Relaxed structures from a DFT study of MoCl4 adsorbed on Mo(110)

They can include metastable forms and reference structures, such as a clean host or a free molecule. Learned potentials proposed many of the starting structures, and made any amorphous part.

A slab (Cl4Mo65), relaxed in rev-vdW-DF2 with the first 32 atoms held:
69
Lattice="10.9074 0 0 -3.6358 10.2836 0 0 0 22.5" pbc="T T F"
Mo 0 0 6
Mo 2.727 0 6
Mo 5.454 0 6
Mo 8.181 0 6
Mo -0.909 2.571 6
Mo 1.818 2.571 6
Mo 4.545 2.571 6
Mo 7.272 2.571 6
Mo -1.818 5.142 6
Mo 0.909 5.142 6
Mo 3.636 5.142 6
Mo 6.363 5.142 6
Mo -2.727 7.713 6
Mo 0 7.713 6
Mo 2.727 7.713 6
Mo 5.454 7.713 6
Mo 0.909 1.285 8.226
Mo 3.636 1.285 8.226
Mo 6.363 1.285 8.226
Mo 9.089 1.285 8.226
Mo 0 3.856 8.226
Mo 2.727 3.856 8.226
Mo 5.454 3.856 8.226
Mo 8.181 3.856 8.226
Mo -0.909 6.427 8.226
Mo 1.818 6.427 8.226
Mo 4.545 6.427 8.226
Mo 7.272 6.427 8.226
Mo -1.818 8.998 8.226
Mo 0.909 8.998 8.226
Mo 3.636 8.998 8.226
Mo 6.363 8.998 8.226
Mo 2.724 0.007 10.459
Mo 5.442 -0.001 10.455
Mo -0.906 2.59 10.466
Mo 1.812 2.581 10.478
Mo 4.55 2.561 10.478
Mo 7.268 2.552 10.466
Mo 0.921 5.142 10.455
Mo 3.639 5.135 10.459
Mo 6.355 5.148 10.464
Mo -1.81 5.152 10.452
Mo 0.002 7.719 10.468
Mo 2.725 7.707 10.468
Mo 5.46 7.704 10.454
Mo 8.174 7.721 10.454
Mo -3.628 10.278 10.464
Mo 4.536 10.273 10.452
Mo 0.972 1.221 12.621
Mo 3.634 1.274 12.614
Mo 9.093 1.276 12.594
Mo 2.729 3.868 12.614
Mo 5.391 3.921 12.621
Mo 8.177 3.865 12.594
Mo -0.901 6.432 12.562
Mo 1.83 6.429 12.595
Mo 4.503 6.456 12.612
Mo 7.221 6.473 12.639
Mo -1.776 8.969 12.612
Mo 0.897 8.997 12.596
Mo 3.627 8.993 12.562
Mo 6.413 8.952 12.639
Mo 6.329 1.273 12.725
Mo 0.033 3.869 12.725
Mo 8.635 2.571 14.642
Cl 10.24 0.516 14.705
Cl 7.03 4.627 14.705
Cl 6.672 1.249 15.205
Cl -0.31 3.893 15.204

A slab (Cl4Mo65), relaxed in rev-vdW-DF2 with the first 32 atoms held:
69
Lattice="10.9074 0 0 -3.6358 10.2836 0 0 0 22.5" pbc="T T F"
Mo 0 0 6
Mo 2.727 0 6
Mo 5.454 0 6
Mo 8.181 0 6
Mo -0.909 2.571 6
Mo 1.818 2.571 6
Mo 4.545 2.571 6
Mo 7.272 2.571 6
Mo -1.818 5.142 6
Mo 0.909 5.142 6
Mo 3.636 5.142 6
Mo 6.363 5.142 6
Mo -2.727 7.713 6
Mo 0 7.713 6
Mo 2.727 7.713 6
Mo 5.454 7.713 6
Mo 0.909 1.285 8.226
Mo 3.636 1.285 8.226
Mo 6.363 1.285 8.226
Mo 9.089 1.285 8.226
Mo 0 3.856 8.226
Mo 2.727 3.856 8.226
Mo 5.454 3.856 8.226
Mo 8.181 3.856 8.226
Mo -0.909 6.427 8.226
Mo 1.818 6.427 8.226
Mo 4.545 6.427 8.226
Mo 7.272 6.427 8.226
Mo -1.818 8.998 8.226
Mo 0.909 8.998 8.226
Mo 3.636 8.998 8.226
Mo 6.363 8.998 8.226
Mo 5.475 0.041 10.428
Mo 8.187 0.016 10.448
Mo 3.66 5.153 10.442
Mo -0.899 2.561 10.475
Mo 1.822 2.562 10.472
Mo 4.543 2.585 10.47
Mo 7.268 2.59 10.478
Mo 0.896 5.117 10.462
Mo 9.077 5.133 10.456
Mo 6.351 5.166 10.458
Mo -2.722 7.704 10.484
Mo -0.01 7.69 10.466
Mo 2.724 7.737 10.459
Mo 5.437 7.724 10.472
Mo -3.627 10.261 10.451
Mo -0.924 10.276 10.451
Mo 6.451 1.229 12.632
Mo 3.68 1.299 12.636
Mo 9.071 1.278 12.593
Mo 2.688 3.829 12.617
Mo 8.199 3.854 12.579
Mo 1.843 6.381 12.624
Mo 7.223 6.444 12.595
Mo 6.347 9.006 12.593
Mo 0.875 9.066 12.58
Mo 0.985 1.226 12.651
Mo -0.098 3.891 12.651
Mo 5.38 3.873 12.653
Mo -0.827 6.397 12.719
Mo 4.584 6.365 12.66
Mo -1.901 9.044 12.698
Mo 3.61 9.013 12.659
Mo 0.732 7.648 14.504
Cl 5.177 2.164 14.567
Cl 1.223 2.959 14.555
Cl 3.249 7.411 14.722
Cl -1.676 7.556 14.843

A slab (Cl4Mo65), relaxed in rev-vdW-DF2 with the first 32 atoms held:
69
Lattice="10.9074 0 0 -3.6358 10.2836 0 0 0 22.5" pbc="T T F"
Mo 0 0 6
Mo 2.727 0 6
Mo 5.454 0 6
Mo 8.181 0 6
Mo -0.909 2.571 6
Mo 1.818 2.571 6
Mo 4.545 2.571 6
Mo 7.272 2.571 6
Mo -1.818 5.142 6
Mo 0.909 5.142 6
Mo 3.636 5.142 6
Mo 6.363 5.142 6
Mo -2.727 7.713 6
Mo 0 7.713 6
Mo 2.727 7.713 6
Mo 5.454 7.713 6
Mo 0.909 1.285 8.226
Mo 3.636 1.285 8.226
Mo 6.363 1.285 8.226
Mo 9.089 1.285 8.226
Mo 0 3.856 8.226
Mo 2.727 3.856 8.226
Mo 5.454 3.856 8.226
Mo 8.181 3.856 8.226
Mo -0.909 6.427 8.226
Mo 1.818 6.427 8.226
Mo 4.545 6.427 8.226
Mo 7.272 6.427 8.226
Mo -1.818 8.998 8.226
Mo 0.909 8.998 8.226
Mo 3.636 8.998 8.226
Mo 6.363 8.998 8.226
Mo 2.724 0.001 10.446
Mo -0.898 2.6 10.45
Mo 0.93 5.127 10.434
Mo 6.361 5.144 10.446
Mo 8.175 7.717 10.44
Mo 10.893 0.013 10.475
Mo 1.815 2.57 10.46
Mo 4.554 2.564 10.461
Mo 7.29 2.567 10.486
Mo -1.808 5.137 10.473
Mo 3.636 5.144 10.46
Mo 0.008 7.705 10.473
Mo 2.703 7.692 10.45
Mo 5.437 7.722 10.475
Mo 1.828 10.268 10.486
Mo 4.547 10.282 10.474
Mo 0.976 1.247 12.597
Mo 3.644 1.283 12.605
Mo 0.06 3.824 12.612
Mo 5.458 3.849 12.605
Mo 2.707 3.871 12.613
Mo 8.115 3.922 12.626
Mo -0.933 6.444 12.557
Mo 1.868 6.381 12.612
Mo 4.604 6.376 12.597
Mo 7.282 6.424 12.595
Mo -1.812 8.989 12.595
Mo 0.825 9.038 12.626
Mo 6.284 1.341 12.718
Mo 9.1 1.26 12.705
Mo 6.444 8.941 12.699
Mo 3.663 8.997 12.706
Cl 9.504 3.231 14.56
Cl 1.941 7.96 14.56
Mo 4.634 10.221 14.566
Cl 6.405 1.255 15.25
Cl 6.502 8.9 15.237

A slab (Cl4Mo65), relaxed in rev-vdW-DF2 with the first 32 atoms held:
69
Lattice="10.9074 0 0 -3.6358 10.2836 0 0 0 22.5" pbc="T T F"
Mo 0 0 6
Mo 2.727 0 6
Mo 5.454 0 6
Mo 8.181 0 6
Mo -0.909 2.571 6
Mo 1.818 2.571 6
Mo 4.545 2.571 6
Mo 7.272 2.571 6
Mo -1.818 5.142 6
Mo 0.909 5.142 6
Mo 3.636 5.142 6
Mo 6.363 5.142 6
Mo -2.727 7.713 6
Mo 0 7.713 6
Mo 2.727 7.713 6
Mo 5.454 7.713 6
Mo 0.909 1.285 8.226
Mo 3.636 1.285 8.226
Mo 6.363 1.285 8.226
Mo 9.089 1.285 8.226
Mo 0 3.856 8.226
Mo 2.727 3.856 8.226
Mo 5.454 3.856 8.226
Mo 8.181 3.856 8.226
Mo -0.909 6.427 8.226
Mo 1.818 6.427 8.226
Mo 4.545 6.427 8.226
Mo 7.272 6.427 8.226
Mo -1.818 8.998 8.226
Mo 0.909 8.998 8.226
Mo 3.636 8.998 8.226
Mo 6.363 8.998 8.226
Mo 9.989 2.562 10.437
Mo 0.938 5.189 10.424
Mo 3.648 5.152 10.446
Mo 2.73 0.006 10.465
Mo 5.449 0.025 10.453
Mo 1.811 2.595 10.466
Mo 4.536 2.579 10.48
Mo 7.284 2.565 10.486
Mo 6.378 5.128 10.461
Mo 9.084 5.135 10.454
Mo -0.001 7.72 10.472
Mo 2.709 7.724 10.472
Mo 5.447 7.709 10.473
Mo 8.179 7.706 10.452
Mo 4.529 10.266 10.467
Mo 7.247 10.266 10.45
Mo 0.882 1.232 12.644
Mo 6.305 1.337 12.616
Mo 5.455 3.85 12.599
Mo -0.021 3.948 12.567
Mo 1.919 6.362 12.613
Mo 4.548 6.397 12.588
Mo 7.304 6.402 12.602
Mo -0.947 6.522 12.648
Mo 6.403 8.931 12.638
Mo -1.887 9.017 12.591
Mo 3.606 9.052 12.592
Mo 3.652 1.208 12.651
Mo 9.143 1.319 12.691
Mo 2.694 3.863 12.671
Mo 0.872 9.033 12.654
Mo 8.142 3.866 12.758
Mo -0.388 2.727 14.504
Cl 0.63 7.29 14.54
Cl 5.039 9.78 14.56
Cl 2.156 2.217 14.71
Cl 8.39 3.523 15.276

A slab (Cl4Mo65), relaxed in rev-vdW-DF2 with the first 32 atoms held:
69
Lattice="10.9074 0 0 -3.6358 10.2836 0 0 0 22.5" pbc="T T F"
Mo 0 0 6
Mo 2.727 0 6
Mo 5.454 0 6
Mo 8.181 0 6
Mo -0.909 2.571 6
Mo 1.818 2.571 6
Mo 4.545 2.571 6
Mo 7.272 2.571 6
Mo -1.818 5.142 6
Mo 0.909 5.142 6
Mo 3.636 5.142 6
Mo 6.363 5.142 6
Mo -2.727 7.713 6
Mo 0 7.713 6
Mo 2.727 7.713 6
Mo 5.454 7.713 6
Mo 0.909 1.285 8.226
Mo 3.636 1.285 8.226
Mo 6.363 1.285 8.226
Mo 9.089 1.285 8.226
Mo 0 3.856 8.226
Mo 2.727 3.856 8.226
Mo 5.454 3.856 8.226
Mo 8.181 3.856 8.226
Mo -0.909 6.427 8.226
Mo 1.818 6.427 8.226
Mo 4.545 6.427 8.226
Mo 7.272 6.427 8.226
Mo -1.818 8.998 8.226
Mo 0.909 8.998 8.226
Mo 3.636 8.998 8.226
Mo 6.363 8.998 8.226
Mo 5.451 0.001 10.446
Mo 3.657 5.127 10.434
Mo 9.088 5.144 10.446
Mo -0.006 7.717 10.44
Mo 2.712 0.013 10.475
Mo -0.89 2.566 10.487
Mo 1.829 2.6 10.45
Mo 4.543 2.57 10.46
Mo 7.281 2.564 10.461
Mo 0.919 5.137 10.473
Mo 6.363 5.144 10.46
Mo 2.734 7.705 10.473
Mo 5.43 7.692 10.45
Mo 8.163 7.722 10.475
Mo -3.634 10.282 10.475
Mo 4.555 10.268 10.487
Mo 3.703 1.247 12.597
Mo 6.371 1.284 12.605
Mo 2.786 3.825 12.612
Mo 8.185 3.849 12.605
Mo -0.066 3.922 12.626
Mo 5.434 3.87 12.614
Mo -0.898 6.424 12.595
Mo 1.795 6.444 12.557
Mo 4.594 6.382 12.612
Mo 7.331 6.376 12.597
Mo 0.916 8.989 12.595
Mo 3.551 9.039 12.626
Mo 0.921 1.261 12.707
Mo 9.011 1.341 12.718
Mo -1.737 8.941 12.698
Mo 6.389 8.995 12.707
Cl 1.321 3.226 14.559
Cl 4.671 7.963 14.559
Mo -3.546 10.219 14.566
Cl -1.677 8.898 15.237
Cl 9.133 1.254 15.25
